Relaxed crystal structures

LuBi2O4Cl (P4/mmm), relaxed in r2SCAN+U:
{"group": "P4/mmm", "cell": {"a": 3.83, "c": 8.951}, "sites": [["Lu", "1a", 0, 0, 0], ["Bi", "2h", 0.5, 0.5, 0.2757], ["O", "4i", 0, 0.5, 0.1503], ["Cl", "1b", 0, 0, 0.5]]}

LuBi3O6 (C222), relaxed in r2SCAN+U:
{"group": "C222", "cell": {"a": 7.516, "b": 8.012, "c": 11.087}, "sites": [["Lu", "4e", 0.2575, 0, 0], ["Bi", "4f", 0.2244, 0, 0.5], ["Bi", "8l", 0, 0.2437, 0.2222], ["O", "4i", 0, 0, 0.1238], ["O", "4j", 0, 0.5, 0.1251], ["O", "4k", 0.25, 0.25, 0.1253], ["O", "4k", 0.25, 0.25, 0.8902], ["O", "4i", 0, 0, 0.3795], ["O", "4k", 0.25, 0.25, 0.4159]]}

LuBi3O6 (Cm), no spin, relaxed in r2SCAN+U:
{"group": "Cm", "cell": {"a": 7.776, "b": 7.63, "c": 11.034, "beta": 92.89}, "sites": [["Lu", "2a", 0, 0, 0], ["Lu", "2a", 0.4851, 0, 0.9985], ["Bi", "2a", 0.4913, 0, 0.4642], ["Bi", "2a", 0.9467, 0, 0.5178], ["Bi", "4b", 0.2194, 0.2569, 0.774], ["Bi", "4b", 0.2545, 0.253, 0.222], ["O", "2a", 0.2331, 0, 0.8753], ["O", "2a", 0.2514, 0, 0.115], ["O", "2a", 0.566, 0, 0.6428], ["O", "2a", 0.7378, 0, 0.39], ["O", "2a", 0.7395, 0, 0.8774], ["O", "2a", 0.7531, 0, 0.1189], ["O", "4b", 0.0036, 0.2522, 0.1203], ["O", "4b", 0.0593, 0.205, 0.433], ["O", "4b", 0.4862, 0.251, 0.8731]]}

LuBi3O6 (Cm), relaxed in r2SCAN+U:
{"group": "Cm", "cell": {"a": 7.776, "b": 7.63, "c": 11.034, "beta": 92.89}, "sites": [["Lu", "2a", 0, 0, 0], ["Lu", "2a", 0.4851, 0, 0.9985], ["Bi", "2a", 0.4913, 0, 0.4642], ["Bi", "2a", 0.9467, 0, 0.5178], ["Bi", "4b", 0.2194, 0.2569, 0.774], ["Bi", "4b", 0.2545, 0.253, 0.222], ["O", "2a", 0.233, 0, 0.8753], ["O", "2a", 0.2514, 0, 0.115], ["O", "2a", 0.566, 0, 0.6428], ["O", "2a", 0.7378, 0, 0.39], ["O", "2a", 0.7395, 0, 0.8774], ["O", "2a", 0.7531, 0, 0.1189], ["O", "4b", 0.0036, 0.2522, 0.1203], ["O", "4b", 0.0593, 0.205, 0.433], ["O", "4b", 0.4862, 0.251, 0.8731]]}

LuBi3O6 (P-1), relaxed in r2SCAN+U:
{"group": "P-1", "cell": {"a": 5.389, "b": 5.454, "c": 23.534, "alpha": 87.99, "beta": 87.86, "gamma": 90.57}, "sites": [["Lu", "2i", 0.029, 0.76, 0.4542], ["Lu", "2i", 0.4865, 0.2584, 0.4546], ["Bi", "2i", -0.0522, 0.304, 0.0665], ["Bi", "2i", 0.5296, 0.7962, 0.0657], ["Bi", "2i", 0.4435, 0.2496, 0.1845], ["Bi", "2i", 0.8872, 0.695, 0.1982], ["Bi", "2i", 1.0372, 0.3256, 0.341], ["Bi", "2i", 0.5163, 0.8295, 0.3412], ["O", "2i", 0.3852, -0.1689, -0.0332], ["O", "2i", 0.8713, 0.6653, 0.0311], ["O", "2i", 0.6948, 0.4716, 0.1319], ["O", "2i", 0.7307, -0.0359, 0.1378], ["O", "2i", 0.191, 0.5319, 0.155], ["O", "2i", 0.6419, 0.4278, 0.2436], ["O", "2i", 0.2332, 1.0426, 0.3901], ["O", "2i", 0.8412, 0.6483, 0.3694], ["O", "2i", 0.31, 0.5428, 0.3897], ["O", "2i", 0.7152, 1.1413, 0.3742], ["O", "2i", 0.2512, 0.0036, 0.5072], ["O", "2i", 0.7544, 0.4969, 0.4929]]}

Pb2Lu2Bi4O11 (Cm), relaxed in r2SCAN+U:
{"group": "Cm", "cell": {"a": 7.44, "b": 7.819, "c": 10.855, "beta": 94.76}, "sites": [["Pb", "4b", 0, 0.2372, 0], ["Lu", "4b", 0.0641, 0.2477, 0.497], ["Bi", "2a", 0.2849, 0, 0.2638], ["Bi", "2a", 0.3316, 0, 0.7273], ["Bi", "2a", 0.784, 0, 0.2634], ["Bi", "2a", 0.8288, 0, 0.7219], ["O", "2a", 0.0484, 0, 0.3759], ["O", "2a", 0.0822, 0, 0.6184], ["O", "2a", 0.5159, 0, 0.0717], ["O", "2a", 0.5469, 0, 0.3673], ["O", "2a", 0.5801, 0, 0.6112], ["O", "4b", 0.23, 0.241, 0.8778], ["O", "4b", 0.2965, 0.2497, 0.3577], ["O", "4b", 0.33, 0.2513, 0.6143]]}

LuBi3O6 (P21/m), relaxed in r2SCAN+U:
{"group": "P2_1/m", "cell": {"a": 6.572, "b": 4.028, "c": 12.898, "beta": 100.9}, "sites": [["Lu", "2e", 0.2423, 0.25, 0.4958], ["Bi", "2e", 0.0173, 0.25, 0.7314], ["Bi", "2e", 0.5008, 0.25, 0.2773], ["Bi", "2e", 0.7752, 0.25, 0.007], ["O", "2e", 0.0956, 0.25, 0.9808], ["O", "2e", 0.1815, 0.25, 0.3174], ["O", "2e", 0.3395, 0.25, 0.6911], ["O", "2e", 0.5788, 0.25, 0.4414], ["O", "2e", 0.7929, 0.25, 0.1665], ["O", "2e", 0.9562, 0.25, 0.5651]]}

LuBi3O6 (P1), relaxed in r2SCAN+U:
{"group": "P1", "cell": {"a": 5.466, "b": 5.463, "c": 22.378, "alpha": 86.85, "beta": 93.79, "gamma": 89.82}, "sites": [["Lu", "1a", 0.25, 0.25, 0.181], ["Lu", "1a", 0.7207, 0.739, 0.181], ["Lu", "1a", 0.2529, 0.826, 0.8126], ["Lu", "1a", 0.736, 0.32, 0.8124], ["Bi", "1a", 0.2085, 0.7768, 0.0726], ["Bi", "1a", 0.7364, 0.265, 0.0662], ["Bi", "1a", 0.2578, 0.7335, 0.2921], ["Bi", "1a", 0.7762, 0.2254, 0.2907], ["Bi", "1a", 0.2477, 0.3019, 0.4302], ["Bi", "1a", 0.8588, 0.8198, 0.4295], ["Bi", "1a", 0.3006, 0.8039, 0.5614], ["Bi", "1a", 0.7976, 0.42, 0.5647], ["Bi", "1a", 0.2199, 0.3517, 0.7007], ["Bi", "1a", 0.726, 0.8438, 0.7031], ["Bi", "1a", 0.244, 0.2924, 0.9282], ["Bi", "1a", 0.7682, 0.8016, 0.9202], ["O", "1a", -0.0077, 0.1886, -0.0031], ["O", "1a", -0.032, 0.006, 0.1211], ["O", "1a", 0.4473, 0.5232, 0.124], ["O", "1a", -0.0442, 0.512, 0.1181], ["O", "1a", 0.4684, 0.0097, 0.1189], ["O", "1a", -0.0041, -0.0299, 0.2412], ["O", "1a", 0.5157, 0.4717, 0.2415], ["O", "1a", 0.0081, 0.4709, 0.2406], ["O", "1a", 0.4936, -0.0235, 0.2402], ["O", "1a", 0.1683, 0.9903, 0.3765], ["O", "1a", 0.9549, 0.488, 0.3819], ["O", "1a", 1.0373, 0.0952, 0.4892], ["O", "1a", 0.6049, 0.6635, 0.5037], ["O", "1a", 0.0944, 0.601, 0.4962], ["O", "1a", 0.4677, 0.483, 0.6123], ["O", "1a", 0.9849, 0.695, 0.6135], ["O", "1a", -0.0263, 0.0736, 0.7541], ["O", "1a", 0.4629, 0.5908, 0.7483], ["O", "1a", -0.0343, 0.5798, 0.7529], ["O", "1a", 0.476, 0.0936, 0.753], ["O", "1a", 0.0123, 0.0582, 0.8736], ["O", "1a", 0.5351, 0.5781, 0.8665], ["O", "1a", 0.0271, 0.5626, 0.8754], ["O", "1a", 0.5117, 0.0597, 0.8742]]}

Lu2Bi2Te2O9Cl2 (P1), relaxed in r2SCAN+U:
{"group": "P1", "cell": {"a": 5.341, "b": 5.302, "c": 10.009, "alpha": 84.3, "beta": 82.66, "gamma": 89.13}, "sites": [["Lu", "1a", 0, 0.5, 0], ["Lu", "1a", 0.5428, 0.0118, -0.0081], ["Te", "1a", 0.0108, 0.9281, 0.2402], ["Te", "1a", 0.0966, 0.0369, 0.763], ["Bi", "1a", 0.4829, 0.4092, 0.2897], ["Bi", "1a", 0.6008, 0.5429, 0.7162], ["Cl", "1a", 1.1251, 0.5698, 0.5629], ["Cl", "1a", 0.6442, 1.0935, 0.5714], ["O", "1a", 0.1462, 0.1256, 0.0814], ["O", "1a", 0.3033, 0.0551, 0.3195], ["O", "1a", 0.2012, 0.6286, 0.1851], ["O", "1a", 0.6497, 0.3124, 0.1029], ["O", "1a", 0.7745, 0.7816, 0.1217], ["O", "1a", 0.3193, 0.2828, 0.8402], ["O", "1a", 0.2891, 0.7903, 0.8708], ["O", "1a", 0.8345, 0.2587, 0.8502], ["O", "1a", 0.8156, 0.7777, 0.846]]}

LuTaO4 (I41/a), relaxed in r2SCAN+U:
{"group": "I4_1/a", "origin": 2, "cell": {"a": 5.134, "c": 10.794}, "sites": [["Ta", "4a", 0, 0.25, 0.125], ["Lu", "4b", 0, 0.25, 0.625], ["O", "16f", 0.1848, 0.9992, 0.2166]]}

LuBi3O6 (P-1), relaxed in r2SCAN+U:
{"group": "P-1", "cell": {"a": 11.373, "b": 10.949, "c": 5.527, "alpha": 93.4, "beta": 94.94, "gamma": 89.42}, "sites": [["Lu", "2i", 0.1117, 0.1086, 0.0581], ["Lu", "2i", 0.1176, 0.9063, 0.5368], ["Bi", "2i", 0.3514, 0.1145, 0.5328], ["Bi", "2i", 0.3627, 0.8921, -0.0027], ["Bi", "2i", 0.1207, 0.3529, 0.5584], ["Bi", "2i", 0.8803, 0.3479, -0.0006], ["Bi", "2i", 0.3625, 0.3603, 0.0837], ["Bi", "2i", 0.3583, 0.67, 0.46], ["O", "2i", 0.001, -0.0205, 0.2416], ["O", "2i", 0.2406, -0.0039, 0.293], ["O", "2i", 0.241, 0.0412, 0.7839], ["O", "2i", 0.025, 0.2202, 0.3524], ["O", "2i", 0.0518, 0.2876, 0.8698], ["O", "2i", 0.26, 0.2402, 0.2653], ["O", "2i", 0.1862, 0.7306, 0.3469], ["O", "2i", 0.2084, 0.7996, 0.859], ["O", "2i", 0.5792, 0.1591, 0.3635], ["O", "2i", 0.5695, 0.2831, 0.8509], ["O", "2i", 0.2521, 0.5065, 0.1511], ["O", "2i", 0.2903, 0.2987, 0.7342]]}
